Relaxed structures from a DFT study of Pd on Si's site in SiC (P63mc)

They can include metastable forms and reference structures, such as a clean host or a free molecule. Learned potentials proposed many of the starting structures, and made any amorphous part.

A periodic cell (C80PdSi79, net moment 2 μB), relaxed in HSE06:
160
Lattice="-6.1558 10.6622 0 7.6948 -2.6655 -10.0772 -12.3116 -5.3311 0" pbc="T T T"
Si -4.634 2.657 -10.054
Si -1.526 2.666 -10.052
Si 1.542 2.666 -10.075
Si -3.073 5.341 -10.052
Si 0.001 5.332 -10.073
C -6.158 -5.332 -8.193
C -3.077 -5.332 -8.194
C -7.696 -2.667 -8.191
C -4.617 -2.664 -8.194
C -1.535 -2.663 -8.195
C 1.539 -2.665 -8.189
C 4.615 -2.668 -8.192
C -9.235 0 -8.187
C -6.162 -0.001 -8.19
C -3.076 0.003 -8.192
C 0 0.001 -8.189
C 3.073 0.001 -8.194
C -10.775 2.665 -8.189
C -7.699 2.661 -8.19
C -4.631 2.657 -8.164
C -1.527 2.661 -8.164
C 1.541 2.665 -8.185
C -6.153 5.331 -8.192
C -3.077 5.343 -8.165
C 0 5.332 -8.185
Si -4.619 -6.22 -7.563
Si -6.158 -3.554 -7.565
Si -3.073 -3.551 -7.572
Si 0.001 -3.554 -7.56
Si -7.697 -0.891 -7.558
Si -4.618 -0.883 -7.569
Si -1.539 -0.887 -7.56
Si 1.537 -0.889 -7.559
Si 4.609 -0.892 -7.57
Si -9.237 1.777 -7.557
Si -3.078 1.778 -7.552
Si 3.079 1.776 -7.558
Si -7.69 4.439 -7.569
Si -4.617 4.441 -7.553
Si 1.539 4.442 -7.555
Si -0.002 7.109 -7.557
Si -6.165 1.772 -7.548
Si 0.007 1.774 -7.546
Si -1.537 4.444 -7.549
Si -3.079 7.114 -7.548
C -7.712 -6.228 -5.687
C -9.233 -3.556 -5.662
C -6.158 -3.555 -5.672
C -3.069 -3.549 -5.683
C -10.772 -0.888 -5.66
C -7.696 -0.891 -5.662
C -4.617 -0.877 -5.68
C -1.54 -0.887 -5.665
C 1.533 -0.89 -5.665
C -12.313 1.78 -5.661
C -9.237 1.778 -5.661
C -6.161 1.773 -5.655
C -3.077 1.778 -5.659
C 0.004 1.776 -5.654
C -10.775 4.445 -5.669
C -7.684 4.437 -5.681
C -4.616 4.441 -5.659
C -1.537 4.444 -5.657
C -6.155 7.107 -5.665
C -3.081 7.109 -5.657
Si -6.172 -5.338 -5.063
Si -4.61 -2.665 -5.082
Si -9.226 5.337 -5.078
Si -10.77 -2.665 -5.036
Si -7.694 -2.668 -5.04
Si -1.535 -2.663 -5.043
Si -12.31 0.002 -5.037
Si -9.234 0.001 -5.039
Si -6.157 -0.003 -5.042
Si -3.077 0.002 -5.041
Si -0.001 0 -5.037
Si 3.072 -0.003 -5.042
Si -10.775 2.671 -5.039
Si -7.697 2.667 -5.043
Si -4.619 2.664 -5.038
Si -1.537 2.667 -5.037
Si -6.153 5.331 -5.041
Si -3.078 5.33 -5.037
Si -4.618 7.997 -5.038
Si -1.544 7.997 -5.04
C -9.266 -5.334 -3.152
C -4.583 -2.547 -3.221
C -6.153 0 -3.152
C -3.071 0.013 -3.151
C -13.867 2.645 -3.151
C -7.69 2.667 -3.153
C -12.481 5.244 -3.219
C -9.098 5.303 -3.22
C -6.134 5.332 -3.151
C -7.679 8.005 -3.153
C -10.772 -2.663 -3.148
C -7.697 -2.67 -3.149
C -12.308 0.003 -3.149
C -9.233 0.002 -3.15
C -0.007 0.003 -3.149
C -10.777 2.673 -3.148
C -4.618 2.663 -3.149
C -1.536 2.67 -3.149
C -3.075 5.324 -3.149
C -4.618 7.995 -3.149
Si -10.786 -4.441 -2.519
Si -7.73 -4.449 -2.514
Si -12.309 -1.773 -2.519
Si -9.235 -1.775 -2.519
Si -6.166 -1.78 -2.512
Si -3.047 -1.764 -2.512
Si -13.854 0.879 -2.519
Si -10.772 0.892 -2.519
Si -7.695 0.888 -2.518
Si -4.614 0.888 -2.518
Si -1.537 0.897 -2.518
Si -12.334 3.534 -2.513
Si -9.235 3.55 -2.512
Si -15.395 3.552 -2.52
Si -6.151 3.558 -2.519
Si -3.078 3.551 -2.519
Pd -10.78 6.211 -2.532
Si -7.661 6.237 -2.512
Si -4.605 6.22 -2.518
Si -6.148 8.891 -2.518
C -10.777 -4.442 -0.625
C -12.311 -1.775 -0.626
C -9.232 -1.776 -0.625
C -6.152 -1.78 -0.623
C -13.852 0.886 -0.625
C -10.771 0.892 -0.625
C -7.693 0.89 -0.626
C -4.617 0.888 -0.625
C -1.54 0.89 -0.624
C -15.393 3.553 -0.626
C -12.318 3.551 -0.621
C -9.233 3.56 -0.622
C -6.156 3.556 -0.625
C -3.079 3.553 -0.625
C -13.859 6.216 -0.621
C -7.689 6.221 -0.62
C -4.615 6.22 -0.623
C -9.231 8.886 -0.623
C -6.155 8.886 -0.623
C -10.778 6.216 -0.437
Si -10.773 -2.665 -0.004
Si -7.694 -2.669 -0.001
Si -12.311 0.002 -0.004
Si -9.232 0.002 -0.004
Si -6.154 0 -0.001
Si -3.077 0 -0.001
Si -0.002 0 0
Si -13.856 2.663 -0.001
Si -10.774 2.67 -0.002
Si -7.694 2.668 -0.001
Si -4.619 2.666 -0.003
Si -1.539 2.667 -0.003
Si -15.396 5.328 -0.001
Si -3.078 5.33 -0.001
Si -4.618 7.996 0.001

A periodic cell (C80PdSi79, charge +1, net moment 1 μB), relaxed in HSE06:
160
Lattice="-6.1558 10.6622 0 7.6948 -2.6655 -10.0772 -12.3116 -5.3311 0" pbc="T T T"
Si -9.233 0 -10.075
Si 1.539 2.665 -10.075
Si 0 5.331 -10.075
C -1.631 -2.614 -8.268
C 1.628 -2.614 -8.263
C -6.157 5.227 -8.266
C -6.157 -5.331 -8.19
C -3.084 -5.334 -8.191
C -7.694 -2.666 -8.189
C -4.621 -2.662 -8.194
C 4.62 -2.661 -8.19
C -9.233 0 -8.188
C -6.155 0 -8.189
C -3.083 0.001 -8.194
C -0.001 0.005 -8.188
C 3.083 0 -8.191
C -10.774 2.666 -8.189
C -7.693 2.662 -8.192
C -4.619 2.661 -8.194
C -1.54 2.665 -8.188
C 1.539 2.666 -8.187
C -3.074 5.328 -8.187
C 0 5.331 -8.187
Si -4.625 -6.224 -7.557
Si -6.161 -3.557 -7.557
Si -7.695 -0.888 -7.558
Si -4.62 -0.888 -7.556
Si 4.619 -0.887 -7.553
Si -9.239 1.774 -7.556
Si -6.157 1.774 -7.556
Si -3.074 1.779 -7.554
Si 0.001 1.785 -7.555
Si 3.078 1.783 -7.556
Si -1.532 4.439 -7.555
Si 1.54 4.443 -7.557
Si 0.004 7.105 -7.554
Si -3.106 -3.573 -7.545
Pd -0.002 -3.554 -7.543
Si -1.536 -0.857 -7.543
Si 1.536 -0.856 -7.542
Si -7.726 4.429 -7.544
Si -4.588 4.43 -7.542
Si -3.051 7.09 -7.541
C -7.694 -6.219 -5.662
C -9.234 -3.554 -5.665
C -6.155 -3.554 -5.665
C -3.077 -3.554 -5.66
C -10.774 -0.889 -5.665
C -7.695 -0.888 -5.666
C -4.616 -0.889 -5.664
C -1.539 -0.89 -5.659
C 1.54 -0.889 -5.657
C -12.311 1.777 -5.663
C -9.234 1.778 -5.665
C -6.156 1.778 -5.664
C -3.078 1.777 -5.663
C -0.002 1.775 -5.663
C -10.771 4.444 -5.664
C -7.694 4.444 -5.659
C -4.617 4.443 -5.658
C -1.541 4.442 -5.662
C -3.076 7.109 -5.656
C -6.153 7.109 -5.462
Si -9.23 -5.328 -5.038
Si -6.153 -5.331 -5.041
Si -7.695 -2.665 -5.046
Si -4.62 -2.664 -5.04
Si -1.56 -2.653 -5.003
Si -9.235 -0.001 -5.046
Si -6.157 -0.001 -5.045
Si -3.081 0.001 -5.038
Si 0 0.002 -5.03
Si -13.844 2.668 -5.034
Si -10.772 2.667 -5.041
Si -7.696 2.662 -5.04
Si -4.617 2.662 -5.037
Si -1.539 2.665 -5.037
Si 1.537 2.665 -5.042
Si -9.235 5.33 -5.032
Si -6.155 5.306 -5.002
Si -3.076 5.33 -5.03
Si -0.001 5.33 -5.041
Si -4.593 8.01 -5
C -9.234 -5.332 -3.151
C -10.777 -2.668 -3.156
C -7.695 -2.667 -3.158
C -4.615 -2.666 -3.153
C -12.315 -0.001 -3.154
C -9.236 0 -3.158
C -6.154 0.001 -3.157
C -3.077 -0.001 -3.151
C -10.772 2.668 -3.155
C -7.695 2.667 -3.153
C -4.617 2.667 -3.151
C -12.309 5.33 -3.154
C 0 -0.001 -3.146
C -13.848 2.667 -3.147
C -1.54 2.665 -3.149
C -9.233 5.332 -3.147
C -6.156 5.319 -3.122
C -3.079 5.332 -3.146
C -7.705 8.002 -3.122
C -4.606 8.003 -3.121
Si -10.773 -4.442 -2.52
Si -7.694 -4.446 -2.534
Si -12.313 -1.777 -2.523
Si -9.239 -1.78 -2.539
Si -6.154 -1.779 -2.537
Si -3.086 -1.773 -2.508
Si -13.85 0.889 -2.519
Si -10.778 0.891 -2.536
Si -7.696 0.891 -2.538
Si -4.613 0.891 -2.532
Si -1.539 0.889 -2.518
Si -6.156 3.545 -2.508
Si -15.38 3.559 -2.506
Si -12.309 3.554 -2.522
Si -9.234 3.554 -2.521
Si -3.077 3.554 -2.518
Si -10.773 6.22 -2.52
Si -7.697 6.218 -2.508
Si -4.614 6.218 -2.507
Si -6.155 8.888 -2.508
C -10.773 -4.443 -0.625
C -12.313 -1.778 -0.626
C -9.24 -1.78 -0.645
C -6.153 -1.78 -0.643
C -13.851 0.889 -0.624
C -10.783 0.894 -0.643
C -7.696 0.893 -0.643
C -4.608 0.894 -0.639
C -1.539 0.888 -0.623
C -6.156 3.549 -0.616
C -15.386 3.556 -0.616
C -12.31 3.555 -0.626
C -9.233 3.554 -0.625
C -3.078 3.554 -0.623
C -13.85 6.209 -0.642
C -10.773 6.221 -0.624
C -7.696 6.219 -0.617
C -4.617 6.219 -0.617
C -9.238 8.887 -0.616
C -6.156 8.886 -0.617
Si -7.696 -2.666 -0.062
Si -9.236 0 -0.063
Si -6.156 0 -0.06
Si -10.776 -2.667 -0.009
Si -12.314 -0.001 -0.009
Si -3.077 0.001 -0.004
Si -0.001 0 0
Si -13.848 2.666 0
Si -10.772 2.666 -0.009
Si -7.696 2.666 -0.005
Si -4.616 2.666 -0.004
Si -1.541 2.665 -0.002
Si -15.39 5.332 -0.005
Si -12.31 5.331 -0.009
Si -9.234 5.331 0
Si -3.078 5.331 0
Si -10.773 7.996 -0.004

A periodic cell (C80PdSi79, charge +2), relaxed in HSE06:
160
Lattice="-6.1558 10.6622 0 7.6948 -2.6655 -10.0772 -12.3116 -5.3311 0" pbc="T T T"
C -6.164 -5.326 -8.193
C -3.181 -5.272 -8.234
C -7.695 -2.665 -8.19
C -4.625 -2.662 -8.193
C -1.539 -2.656 -8.189
C 1.546 -2.661 -8.193
C 4.614 -2.666 -8.189
C -9.234 -0.009 -8.193
C -6.157 -0.008 -8.193
C -3.077 0.001 -8.189
C 0.001 0.003 -8.19
C 3.078 0.002 -8.191
C -7.696 2.547 -8.233
C -10.782 2.661 -8.189
C -4.609 2.662 -8.189
C -1.536 2.665 -8.19
C 1.54 2.665 -8.191
C -3.071 5.336 -8.192
C -0.001 5.33 -8.19
C -6.054 5.391 -8.233
Si -6.162 -3.552 -7.553
Si -7.696 -0.895 -7.553
Si -4.609 -0.884 -7.551
Si -1.536 -0.873 -7.555
Si 1.539 -0.876 -7.555
Si 4.606 -0.892 -7.555
Si -3.063 1.772 -7.554
Si 0.003 1.779 -7.557
Si 3.077 1.778 -7.558
Pd -7.695 4.443 -7.584
Si -1.53 4.436 -7.554
Si 1.53 4.435 -7.555
Si -3.075 7.111 -7.552
Si -0.015 7.1 -7.555
Si -4.666 -6.247 -7.536
Si -3.077 -3.5 -7.536
Si 0 -3.498 -7.536
Si -9.283 1.749 -7.536
Si -6.109 1.751 -7.535
Si -4.569 4.416 -7.535
C -7.698 -6.22 -5.663
C -9.234 -3.553 -5.664
C -6.156 -3.554 -5.662
C -3.08 -3.545 -5.658
C -10.775 -0.89 -5.664
C -7.695 -0.888 -5.662
C -4.615 -0.887 -5.662
C -1.54 -0.887 -5.663
C 1.538 -0.885 -5.664
C -12.313 1.776 -5.662
C -9.241 1.771 -5.658
C -6.149 1.771 -5.658
C -3.077 1.777 -5.662
C -0.001 1.777 -5.664
C -10.782 4.44 -5.658
C -4.607 4.441 -5.657
C -1.536 4.442 -5.663
C -6.153 7.118 -5.658
C -3.078 7.108 -5.661
C -7.695 4.443 -5.563
Si -6.169 -5.328 -5.036
Si -7.698 -2.667 -5.042
Si -4.626 -2.658 -5.034
Si -1.539 -2.654 -5.026
Si -9.238 -0.013 -5.036
Si -6.155 -0.011 -5.034
Si -3.076 0.002 -5.034
Si -0.001 0.003 -5.04
Si 3.076 0.003 -5.043
Si -7.695 2.614 -5.026
Si -10.782 2.66 -5.027
Si -4.607 2.661 -5.026
Si -1.536 2.665 -5.038
Si 1.537 2.663 -5.044
Si -3.064 5.335 -5.033
Si 0.001 5.33 -5.038
Si -9.279 5.357 -5.026
Si -6.11 5.358 -5.026
Si -4.607 8.007 -5.035
Si -1.539 7.997 -5.038
C -9.235 -5.331 -3.152
C -10.774 -2.665 -3.152
C -7.694 -2.665 -3.152
C -9.235 0.001 -3.151
C -0.003 -0.001 -3.152
C -12.311 5.33 -3.151
C -4.616 -2.665 -3.149
C -12.312 0.001 -3.15
C -6.155 0.001 -3.149
C -3.078 0 -3.149
C -13.85 2.665 -3.15
C -10.774 2.665 -3.146
C -7.695 2.668 -3.147
C -4.616 2.665 -3.147
C -1.54 2.665 -3.15
C -9.232 5.33 -3.147
C -6.157 5.331 -3.147
C -3.076 5.331 -3.148
C -7.695 7.998 -3.146
C -4.618 7.998 -3.149
Si -10.778 -4.445 -2.537
Si -7.694 -4.444 -2.535
Si -12.315 -1.776 -2.532
Si -9.236 -1.774 -2.536
Si -6.155 -1.776 -2.529
Si -3.078 -1.774 -2.517
Si -13.85 0.889 -2.52
Si -10.775 0.887 -2.519
Si -7.695 0.881 -2.518
Si -4.614 0.888 -2.517
Si -1.54 0.889 -2.52
Si -15.389 3.552 -2.531
Si -12.314 3.553 -2.519
Si -9.238 3.552 -2.516
Si -6.151 3.552 -2.516
Si -3.076 3.555 -2.518
Si -10.78 6.224 -2.518
Si -7.694 6.225 -2.516
Si -4.609 6.223 -2.517
Si -6.156 8.887 -2.519
C -10.778 -4.445 -0.634
C -12.321 -1.772 -0.628
C -9.234 -1.772 -0.634
C -6.147 -1.772 -0.627
C -13.851 0.889 -0.624
C -10.773 0.889 -0.624
C -7.695 0.89 -0.624
C -4.616 0.889 -0.624
C -1.54 0.888 -0.624
C -15.39 3.544 -0.628
C -12.312 3.554 -0.624
C -9.234 3.555 -0.625
C -6.156 3.555 -0.626
C -3.079 3.555 -0.624
C -13.847 6.217 -0.633
C -10.772 6.219 -0.624
C -7.695 6.22 -0.626
C -4.617 6.219 -0.625
C -9.234 8.886 -0.624
C -6.156 8.886 -0.624
Si -10.774 -2.665 -0.066
Si -7.695 -2.665 -0.065
Si -15.391 5.331 -0.066
Si -12.312 0.006 -0.007
Si -9.234 0.009 -0.006
Si -6.154 0.007 -0.005
Si -3.08 0 -0.001
Si -0.009 -0.004 -0.007
Si -13.846 2.662 -0.006
Si -10.771 2.667 -0.002
Si -7.694 2.669 -0.002
Si -4.617 2.667 -0.003
Si -1.546 2.663 -0.006
Si -12.305 5.327 -0.006
Si -9.231 5.33 -0.001
Si -6.157 5.33 -0.002
Si -3.078 5.33 -0.002
Si -10.766 7.995 -0.005
Si -7.696 7.995 -0.002
Si -4.623 7.993 -0.006

A periodic cell (C80PdSi79, charge -2, net moment 2 μB), relaxed in HSE06:
160
Lattice="-6.1558 10.6622 0 7.6948 -2.6655 -10.0772 -12.3116 -5.3311 0" pbc="T T T"
Si -4.599 2.676 -10.048
Si -1.556 2.677 -10.046
Si -3.077 5.31 -10.047
C -6.156 -5.33 -8.196
C -3.075 -5.332 -8.196
C -7.695 -2.666 -8.193
C -4.615 -2.661 -8.196
C -1.536 -2.663 -8.193
C 1.54 -2.663 -8.185
C 4.616 -2.666 -8.193
C -9.236 -0.001 -8.188
C -6.164 0 -8.195
C -3.074 0.006 -8.196
C 0.002 0.001 -8.184
C 3.074 0.002 -8.196
C -10.775 2.664 -8.193
C -7.699 2.659 -8.195
C 1.542 2.664 -8.183
C -6.15 5.332 -8.196
C -0.001 5.331 -8.185
C -4.643 2.651 -8.147
C -1.512 2.653 -8.143
C -3.076 5.359 -8.145
Si -4.616 -6.22 -7.559
Si -6.154 -3.552 -7.559
Si -3.075 -3.552 -7.56
Si 0.001 -3.556 -7.559
Si -7.694 -0.89 -7.557
Si -4.616 -0.876 -7.569
Si -1.541 -0.886 -7.558
Si 1.537 -0.889 -7.557
Si 4.611 -0.892 -7.568
Si -9.236 1.779 -7.557
Si -3.078 1.783 -7.55
Si 3.08 1.776 -7.557
Si -7.685 4.437 -7.568
Si -4.613 4.44 -7.551
Si 1.537 4.442 -7.556
Si -0.003 7.109 -7.557
Si -6.165 1.772 -7.54
Si 0.007 1.773 -7.536
Si -1.542 4.441 -7.548
Si -3.078 7.116 -7.538
C -7.708 -6.225 -5.696
C -9.231 -3.555 -5.662
C -6.158 -3.551 -5.678
C -3.074 -3.551 -5.679
C -10.772 -0.889 -5.659
C -7.695 -0.89 -5.663
C -4.617 -0.871 -5.697
C -1.541 -0.888 -5.662
C 1.535 -0.888 -5.661
C -12.313 1.78 -5.661
C -9.236 1.778 -5.662
C -3.075 1.779 -5.654
C -10.772 4.44 -5.678
C -7.681 4.435 -5.696
C -4.615 4.443 -5.654
C -1.535 4.446 -5.651
C -6.156 7.108 -5.663
C -6.166 1.772 -5.65
C 0.01 1.773 -5.644
C -3.08 7.116 -5.647
Si -6.156 -5.33 -5.041
Si -10.766 -2.667 -5.032
Si -7.685 -2.671 -5.035
Si -4.615 -2.663 -5.042
Si -1.547 -2.67 -5.036
Si -12.31 0.005 -5.035
Si -9.23 0.002 -5.036
Si -6.151 -0.004 -5.034
Si -3.085 -0.001 -5.037
Si -0.002 -0.004 -5.031
Si 3.082 -0.005 -5.039
Si -13.852 2.676 -5.034
Si -10.773 2.677 -5.035
Si -7.697 2.672 -5.034
Si -4.621 2.664 -5.037
Si -1.536 2.666 -5.035
Si -9.232 5.332 -5.041
Si -6.16 5.327 -5.038
Si -3.078 5.333 -5.035
Si -4.621 7.997 -5.033
C -9.261 -5.331 -3.15
C -4.615 -2.489 -3.24
C -12.468 5.242 -3.239
C -9.08 5.246 -3.238
C -10.77 -2.664 -3.145
C -7.694 -2.666 -3.149
C -12.306 0.003 -3.147
C -9.233 0 -3.148
C -6.166 0.011 -3.146
C -3.067 0.021 -3.148
C -0.009 -0.001 -3.144
C -13.862 2.645 -3.146
C -10.772 2.668 -3.149
C -7.69 2.652 -3.146
C -4.617 2.665 -3.147
C -1.532 2.674 -3.145
C -6.132 5.333 -3.148
C -3.073 5.325 -3.146
C -7.695 7.997 -3.15
C -4.621 7.996 -3.146
Si -7.69 -4.455 -2.525
Si -10.781 -4.446 -2.52
Si -12.306 -1.771 -2.519
Si -9.224 -1.779 -2.52
Si -6.139 -1.78 -2.524
Si -3.092 -1.777 -2.525
Si -13.852 0.884 -2.52
Si -10.768 0.899 -2.52
Si -7.69 0.892 -2.521
Si -4.619 0.884 -2.522
Si -1.541 0.896 -2.519
Si -15.39 3.555 -2.523
Si -12.319 3.567 -2.524
Si -9.227 3.571 -2.524
Si -6.16 3.556 -2.523
Si -3.079 3.552 -2.52
Pd -10.775 6.22 -2.495
Si -7.701 6.208 -2.524
Si -4.611 6.217 -2.52
Si -6.166 8.88 -2.518
C -10.775 -4.444 -0.625
C -12.31 -1.775 -0.626
C -9.23 -1.777 -0.625
C -6.148 -1.778 -0.622
C -13.851 0.888 -0.625
C -10.77 0.893 -0.625
C -7.692 0.89 -0.622
C -4.617 0.889 -0.624
C -1.54 0.89 -0.624
C -15.393 3.553 -0.628
C -12.314 3.558 -0.622
C -9.23 3.561 -0.622
C -6.157 3.556 -0.625
C -3.079 3.554 -0.625
C -13.849 6.215 -0.623
C -7.696 6.216 -0.62
C -4.616 6.219 -0.623
C -9.238 8.884 -0.623
C -6.159 8.883 -0.622
C -10.772 6.219 -0.356
Si -10.768 -2.665 -0.004
Si -7.681 -2.671 -0.01
Si -12.308 0.005 -0.003
Si -9.23 0.002 -0.004
Si -6.154 -0.008 -0.002
Si -3.081 -0.01 -0.005
Si -0.002 -0.002 -0.003
Si -13.848 2.672 -0.006
Si -10.77 2.681 -0.009
Si -7.701 2.671 -0.002
Si -4.621 2.665 -0.005
Si -1.538 2.666 -0.002
Si -15.383 5.331 -0.006
Si -6.164 5.333 -0.001
Si -3.078 5.332 -0.002
Si -7.707 7.99 -0.005
Si -4.618 7.997 -0.002

A periodic cell (C80PdSi79, charge -1, net moment 3 μB), relaxed in HSE06:
160
Lattice="-6.1558 10.6622 0 7.6948 -2.6655 -10.0772 -12.3116 -5.3311 0" pbc="T T T"
Si -4.62 2.664 -10.062
Si -1.536 2.665 -10.06
Si -3.077 5.334 -10.061
C -6.157 -5.33 -8.191
C -3.076 -5.331 -8.192
C -7.695 -2.666 -8.19
C -4.616 -2.663 -8.191
C -1.538 -2.664 -8.191
C 1.539 -2.664 -8.187
C 4.616 -2.666 -8.192
C -9.235 0 -8.188
C -6.162 0 -8.194
C -3.075 0.004 -8.195
C 0.001 0 -8.186
C 3.074 0.001 -8.194
C -10.774 2.665 -8.19
C -7.698 2.661 -8.194
C -4.631 2.658 -8.166
C -1.524 2.659 -8.164
C 1.542 2.665 -8.185
C -6.152 5.332 -8.195
C -3.077 5.346 -8.165
C 0 5.331 -8.187
Si -4.617 -6.22 -7.557
Si -6.155 -3.553 -7.557
Si -3.076 -3.553 -7.558
Si 0 -3.555 -7.558
Si -7.695 -0.889 -7.557
Si -4.617 -0.879 -7.568
Si -1.54 -0.887 -7.558
Si 1.537 -0.889 -7.557
Si 4.611 -0.891 -7.566
Si -9.235 1.778 -7.557
Si -3.077 1.78 -7.555
Si 3.079 1.776 -7.556
Si -7.687 4.439 -7.568
Si -4.615 4.442 -7.555
Si -1.539 4.443 -7.553
Si 1.538 4.442 -7.557
Si -0.002 7.109 -7.557
Si -6.162 1.774 -7.549
Si 0.005 1.775 -7.546
Si -3.079 7.113 -7.547
C -7.71 -6.227 -5.686
C -9.233 -3.555 -5.662
C -6.156 -3.553 -5.668
C -3.076 -3.553 -5.669
C -10.772 -0.889 -5.661
C -7.695 -0.89 -5.662
C -4.617 -0.871 -5.687
C -1.541 -0.888 -5.663
C 1.534 -0.889 -5.663
C -12.313 1.779 -5.662
C -9.235 1.778 -5.662
C -6.16 1.775 -5.658
C -3.075 1.781 -5.66
C 0.005 1.775 -5.653
C -10.773 4.442 -5.668
C -7.68 4.435 -5.687
C -4.614 4.442 -5.66
C -1.535 4.445 -5.658
C -6.157 7.107 -5.663
C -3.081 7.11 -5.655
Si -6.166 -5.336 -5.049
Si -10.769 -2.666 -5.035
Si -7.691 -2.668 -5.035
Si -4.616 -2.653 -5.05
Si -1.543 -2.667 -5.036
Si -12.31 0.003 -5.037
Si -9.232 0.001 -5.037
Si -6.155 0 -5.036
Si -3.08 0.004 -5.038
Si -0.003 -0.002 -5.035
Si 3.075 -0.003 -5.038
Si -10.773 2.671 -5.035
Si -7.694 2.667 -5.036
Si -4.618 2.665 -5.039
Si -1.536 2.668 -5.037
Si -9.223 5.326 -5.049
Si -6.154 5.329 -5.039
Si -3.077 5.331 -5.037
Si -4.62 7.996 -5.036
Si -1.542 7.998 -5.036
C -9.264 -5.331 -3.15
C -4.615 -2.482 -3.217
C -12.474 5.238 -3.217
C -9.073 5.242 -3.217
C -10.773 -2.664 -3.147
C -7.697 -2.665 -3.148
C -12.307 0.001 -3.148
C -9.234 0 -3.148
C -6.166 0.015 -3.149
C -3.066 0.024 -3.149
C -0.009 0.001 -3.147
C -13.864 2.641 -3.148
C -7.686 2.65 -3.149
C -10.773 2.665 -3.149
C -4.615 2.665 -3.149
C -1.533 2.674 -3.148
C -6.128 5.332 -3.15
C -3.073 5.324 -3.148
C -7.692 7.999 -3.149
C -4.62 7.996 -3.148
Si -10.785 -4.444 -2.52
Si -7.71 -4.449 -2.521
Si -12.308 -1.772 -2.519
Si -9.231 -1.778 -2.519
Si -6.155 -1.767 -2.521
Si -3.076 -1.762 -2.521
Si -13.853 0.879 -2.52
Si -10.77 0.893 -2.52
Si -7.693 0.89 -2.52
Si -4.619 0.888 -2.522
Si -1.539 0.899 -2.519
Si -12.324 3.545 -2.521
Si -15.392 3.553 -2.523
Si -9.224 3.551 -2.521
Si -6.156 3.555 -2.522
Si -3.078 3.552 -2.52
Pd -10.774 6.219 -2.528
Si -7.681 6.215 -2.521
Si -4.606 6.218 -2.52
Si -6.16 8.884 -2.519
C -10.776 -4.442 -0.624
C -12.311 -1.775 -0.624
C -9.233 -1.777 -0.624
C -6.154 -1.774 -0.624
C -13.851 0.886 -0.624
C -10.771 0.89 -0.624
C -7.694 0.889 -0.623
C -4.618 0.889 -0.625
C -1.539 0.891 -0.623
C -15.392 3.553 -0.627
C -12.316 3.552 -0.624
C -9.23 3.555 -0.624
C -6.156 3.555 -0.625
C -3.078 3.554 -0.625
C -13.855 6.217 -0.624
C -7.691 6.218 -0.622
C -4.614 6.219 -0.623
C -9.233 8.888 -0.624
C -6.157 8.885 -0.623
C -10.773 6.22 -0.436
Si -10.771 -2.665 -0.002
Si -7.688 -2.668 -0.007
Si -12.31 0.002 -0.001
Si -9.233 0.001 -0.002
Si -6.156 -0.002 -0.001
Si -3.079 -0.002 -0.003
Si -0.002 0 -0.001
Si -13.852 2.667 -0.004
Si -10.771 2.673 -0.006
Si -7.696 2.667 -0.001
Si -4.62 2.666 -0.004
Si -1.538 2.667 -0.001
Si -15.39 5.33 -0.004
Si -6.157 5.332 -0.001
Si -3.077 5.331 0
Si -7.699 7.994 -0.003
Si -4.618 7.997 -0.001
